Relaxed structures: P21/c LaTaO4(001) on R-3 CaPtF6(01-12)

2 cells of LaTaO4(001) on 3 of CaPtF6(01-12), with [010] along [01-1-1]; the film is strained by +3.9% and −0.2% in the plane and −1.3% along its normal. The learned potential PET-MAD placed the film on the substrate, for up to three pairs of terminations. DFT then relaxed up to 6 Å on each side of the interface, with the rest of the substrate held and the rest of the film rigid, and the same atoms of each slab alone.

The interface (15 Ca, 90 F, 20 La, 80 O, 15 Pt and 20 Ta atoms), relaxed in r2SCAN+rVV10:
240
Lattice="0 5.7775 0 -15.2027 0 0 0 0 51.2" pbc="T T F"
F -11.739 0.218 6.883
F -6.671 0.218 6.883
F -1.604 0.218 6.883
F -13.318 3.914 7.9
F -8.251 3.914 7.9
F -3.183 3.914 7.9
F -14.137 0.809 7.952
F -9.07 0.809 7.952
F -4.002 0.809 7.952
Pt -12.578 5.602 8.547
Pt -7.51 5.602 8.547
Pt -2.443 5.602 8.547
Ca -15.062 2.684 8.675
Ca -9.995 2.684 8.675
Ca -4.927 2.684 8.675
F -11.02 4.605 9.129
F -5.953 4.605 9.129
F -0.885 4.605 9.129
F -11.855 1.51 9.19
F -6.787 1.51 9.19
F -1.72 1.51 9.19
F -13.42 5.184 10.286
F -8.353 5.184 10.286
F -3.285 5.184 10.286
F -14.318 2.327 10.709
F -9.25 2.327 10.709
F -4.182 2.327 10.709
F -11.681 2.965 11.742
F -6.614 2.965 11.742
F -1.546 2.965 11.742
F -10.844 0.303 11.782
F -5.777 0.303 11.782
F -0.709 0.303 11.782
Pt -10.135 1.999 12.408
Pt -5.067 1.999 12.408
Pt 0 1.999 12.408
Ca -12.669 4.888 12.408
Ca -7.601 4.888 12.408
Ca -2.534 4.888 12.408
F -14.494 3.704 13.026
F -9.427 3.704 13.026
F -4.359 3.704 13.026
F -13.639 1.044 13.067
F -8.571 1.044 13.067
F -3.504 1.044 13.067
F -10.991 1.666 14.125
F -5.923 1.666 14.125
F -0.856 1.666 14.125
F -11.813 4.555 14.475
F -6.746 4.555 14.475
F -1.678 4.555 14.475
F -14.233 5.176 15.533
F -9.165 5.176 15.533
F -4.098 5.176 15.533
F -13.377 2.516 15.573
F -8.31 2.516 15.573
F -3.242 2.516 15.573
Ca -10.135 1.333 16.192
Ca -5.067 1.333 16.192
Ca 0 1.333 16.192
Pt -12.669 4.221 16.192
Pt -7.601 4.221 16.192
Pt -2.534 4.221 16.192
F -11.961 0.149 16.811
F -6.893 0.149 16.811
F -1.825 0.149 16.811
F -11.105 3.267 16.851
F -6.037 3.267 16.851
F -0.97 3.267 16.851
F -13.525 3.888 17.909
F -8.457 3.888 17.909
F -3.389 3.888 17.909
F -14.347 1 18.259
F -9.279 1 18.259
F -4.212 1 18.259
F -11.699 1.621 19.317
F -6.631 1.621 19.317
F -1.564 1.621 19.317
F -10.843 4.739 19.358
F -5.776 4.739 19.358
F -0.708 4.739 19.358
Pt -5.066 0.65 19.944
Ca -2.522 3.546 19.892
Pt -15.198 0.667 19.986
Pt -10.127 0.663 19.973
Ca -12.664 3.554 19.974
Ca -7.596 3.564 19.993
F -4.4 2.397 20.476
F -8.517 5.544 20.529
F -3.459 5.499 20.467
F -14.491 2.373 20.58
F -9.42 2.362 20.568
F -13.632 5.49 20.609
F -5.9 0.143 21.631
F -0.788 0.4 21.74
F -10.829 0.28 21.757
F -1.637 3.641 21.967
F -11.928 3.149 22.111
F -8.112 3.872 22.312
F -3.269 1.312 22.537
F -4.247 4.138 22.608
F -5.9 2.277 22.898
F -13.745 1.202 23.131
F -8.302 1.253 23.307
Pt -2.846 3.027 23.334
F -14.322 3.949 23.311
Ca -5.005 0.276 23.743
Pt -12.845 2.784 23.775
Pt -7.438 2.906 23.836
Ca -9.945 5.624 24.008
Ca -0.313 0.053 24.081
F -1.385 2.098 24.224
F -11.314 1.682 24.342
F -11.842 4.366 24.344
F -6.597 4.583 24.34
F -2.415 4.682 24.289
F -9.115 3.528 24.646
F -4.011 2.283 24.705
F -6.648 1.908 25.337
F -13.923 2.295 25.352
O -9.188 0.225 26.175
O -1.129 0.3 26.202
La -2.48 2.512 26.723
La -10.218 2.555 26.735
O -4.824 3.977 26.776
O -12.372 3.933 26.919
O -12.104 1.392 27.249
O -4.478 1.412 27.171
O -0.081 3.638 27.315
O -7.67 3.69 27.271
Ta -5.993 2.679 27.441
Ta -13.585 2.644 27.532
O -6.879 0.841 27.902
Ta -8.472 5.536 27.901
Ta -0.794 5.505 27.987
O -14.414 0.835 28.109
O -2.387 4.231 28.306
O -9.972 4.221 28.374
O -2.019 1.137 28.573
O -9.608 1.184 28.595
La -11.97 5.431 28.83
La -4.387 5.444 28.765
O -5.703 3.226 29.213
O -13.349 3.269 29.285
O -7.993 5.127 29.962
O -0.411 5.068 29.983
La -1.615 2.842 30.34
La -9.178 2.859 30.326
O -11.756 1.278 30.596
O -4.149 1.28 30.58
O -11.246 3.95 30.915
O -3.649 3.964 30.888
O -14.511 1.719 31.226
O -6.902 1.743 31.218
Ta -12.829 2.749 31.174
Ta -5.23 2.75 31.161
O -13.586 4.567 31.785
O -5.985 4.567 31.785
Ta -7.632 5.643 31.843
Ta -0.031 5.643 31.843
O -9.222 1.104 32.067
O -1.621 1.104 32.067
O -8.787 4.204 32.355
O -1.185 4.204 32.355
La -11.203 5.693 32.639
La -3.601 5.693 32.639
O -12.459 2.178 32.986
O -4.858 2.178 32.986
O -14.838 0.285 33.747
O -7.236 0.285 33.747
La -8.497 2.541 34.092
La -0.895 2.541 34.092
O -10.896 4.029 34.374
O -3.294 4.029 34.374
O -10.474 1.347 34.66
O -2.872 1.347 34.66
Ta -12.062 2.595 34.886
Ta -4.46 2.595 34.886
O -13.703 3.673 34.948
O -6.102 3.673 34.948
O -12.798 0.768 35.554
O -5.197 0.768 35.554
Ta -14.444 5.497 35.615
Ta -6.842 5.497 35.615
O -8.434 4.245 35.842
O -0.833 4.245 35.842
O -8.032 1.144 36.13
O -0.431 1.144 36.13
La -10.418 5.412 36.415
La -2.817 5.412 36.415
O -11.697 3.183 36.758
O -4.096 3.183 36.758
O -14.051 5.057 37.517
O -6.45 5.057 37.517
La -7.73 2.824 37.859
La -0.128 2.824 37.859
O -10.134 1.309 38.148
O -2.533 1.309 38.148
O -9.71 3.985 38.432
O -2.109 3.985 38.432
O -12.959 1.694 38.722
O -5.357 1.694 38.722
Ta -11.312 2.744 38.658
Ta -3.711 2.744 38.658
O -12.023 4.628 39.303
O -4.422 4.628 39.303
Ta -13.699 5.637 39.321
Ta -6.097 5.637 39.321
O -7.678 1.073 39.6
O -0.077 1.073 39.6
O -14.767 4.176 39.921
O -7.165 4.176 39.921
La -9.727 5.747 40.168
La -2.125 5.747 40.168
O -10.912 2.213 40.512
O -3.311 2.213 40.512
O -13.217 0.424 41.24
O -5.616 0.424 41.24
La -14.608 2.563 41.746
La -7.007 2.563 41.746
O -9.308 4.062 41.901
O -1.707 4.062 41.901
O -8.974 1.294 42.199
O -1.373 1.294 42.199
O -12.096 3.727 42.535
O -4.495 3.727 42.535
Ta -10.486 2.641 42.594
Ta -2.885 2.641 42.594
Ta -12.953 5.563 42.956
Ta -5.351 5.563 42.956
O -11.279 0.708 43.302
O -3.678 0.708 43.302
O -14.45 4.301 43.314
O -6.849 4.301 43.314
O -14.129 1.02 43.712
O -6.527 1.02 43.712
La -8.806 5.373 43.818
La -1.204 5.373 43.818
O -9.894 3.203 44.247
O -2.292 3.203 44.247

The strained slab of P21/c LaTaO4(001) alone (20 La, 80 O and 20 Ta atoms), relaxed in r2SCAN+rVV10:
120
Lattice="0 5.7775 0 -15.2027 0 0 0 0 32" pbc="T T F"
O -9.007 0.305 7.007
O -1.407 0.304 7.007
La -10.139 2.426 7.443
La -2.539 2.427 7.442
O -12.392 3.859 7.549
O -4.79 3.859 7.548
O -12.091 1.354 7.915
O -4.491 1.353 7.913
O -7.651 3.562 7.952
O -0.05 3.563 7.953
Ta -13.583 2.625 8.293
Ta -5.982 2.624 8.292
O -14.427 0.795 8.738
O -6.824 0.794 8.738
Ta -8.439 5.487 8.661
Ta -0.838 5.487 8.66
O -9.947 4.144 9.051
O -2.346 4.144 9.051
O -9.627 1.109 9.368
O -2.026 1.109 9.368
La -11.93 5.399 9.508
La -4.33 5.399 9.507
O -13.318 3.259 10.008
O -5.717 3.258 10.008
O -8.003 5.056 10.733
O -0.402 5.057 10.733
La -9.193 2.811 11.082
La -1.592 2.811 11.081
O -11.775 1.23 11.324
O -4.174 1.229 11.324
O -11.243 3.913 11.646
O -3.642 3.912 11.647
Ta -12.827 2.707 11.933
Ta -5.226 2.707 11.933
O -14.507 1.704 11.969
O -6.906 1.704 11.969
O -13.583 4.521 12.535
O -5.982 4.521 12.535
Ta -7.629 5.597 12.593
Ta -0.028 5.597 12.593
O -9.219 1.058 12.818
O -1.618 1.058 12.818
O -8.784 4.158 13.106
O -1.183 4.158 13.106
La -11.2 5.647 13.39
La -3.599 5.647 13.39
O -12.456 2.133 13.736
O -4.855 2.133 13.736
O -14.835 0.239 14.498
O -7.234 0.239 14.498
La -8.494 2.495 14.843
La -0.892 2.495 14.843
O -10.893 3.983 15.125
O -3.291 3.983 15.125
O -10.471 1.302 15.41
O -2.869 1.302 15.41
Ta -12.059 2.549 15.636
Ta -4.458 2.549 15.636
O -13.7 3.627 15.699
O -6.099 3.627 15.699
O -12.796 0.723 16.305
O -5.194 0.723 16.305
Ta -14.441 5.451 16.366
Ta -6.839 5.451 16.366
O -8.431 4.199 16.592
O -0.83 4.199 16.592
O -8.029 1.098 16.881
O -0.428 1.098 16.881
La -10.415 5.366 17.166
La -2.814 5.366 17.166
O -11.694 3.138 17.508
O -4.093 3.138 17.508
O -14.049 5.011 18.268
O -6.447 5.011 18.268
La -7.727 2.778 18.61
La -0.125 2.778 18.61
O -10.131 1.263 18.899
O -2.53 1.263 18.899
O -9.707 3.94 19.183
O -2.106 3.94 19.183
Ta -11.309 2.698 19.409
Ta -3.708 2.698 19.409
O -12.956 1.649 19.473
O -5.354 1.649 19.473
O -12.02 4.582 20.053
O -4.419 4.582 20.053
Ta -13.696 5.591 20.072
Ta -6.095 5.591 20.072
O -7.675 1.027 20.351
O -0.074 1.027 20.351
O -14.764 4.13 20.671
O -7.162 4.13 20.671
La -9.724 5.701 20.919
La -2.122 5.701 20.919
O -10.909 2.167 21.263
O -3.308 2.167 21.263
O -13.214 0.378 21.99
O -5.613 0.378 21.99
La -14.606 2.518 22.497
La -7.004 2.518 22.497
O -9.306 4.016 22.652
O -1.704 4.016 22.652
O -8.971 1.248 22.949
O -1.37 1.248 22.949
Ta -10.484 2.596 23.345
Ta -2.882 2.596 23.345
O -12.093 3.681 23.286
O -4.492 3.681 23.286
Ta -12.95 5.517 23.706
Ta -5.348 5.517 23.706
O -11.276 0.662 24.053
O -3.675 0.662 24.053
O -14.447 4.256 24.064
O -6.846 4.256 24.064
O -14.126 0.974 24.463
O -6.524 0.974 24.463
La -8.803 5.327 24.568
La -1.201 5.327 24.568
O -9.891 3.157 24.997
O -2.29 3.157 24.997
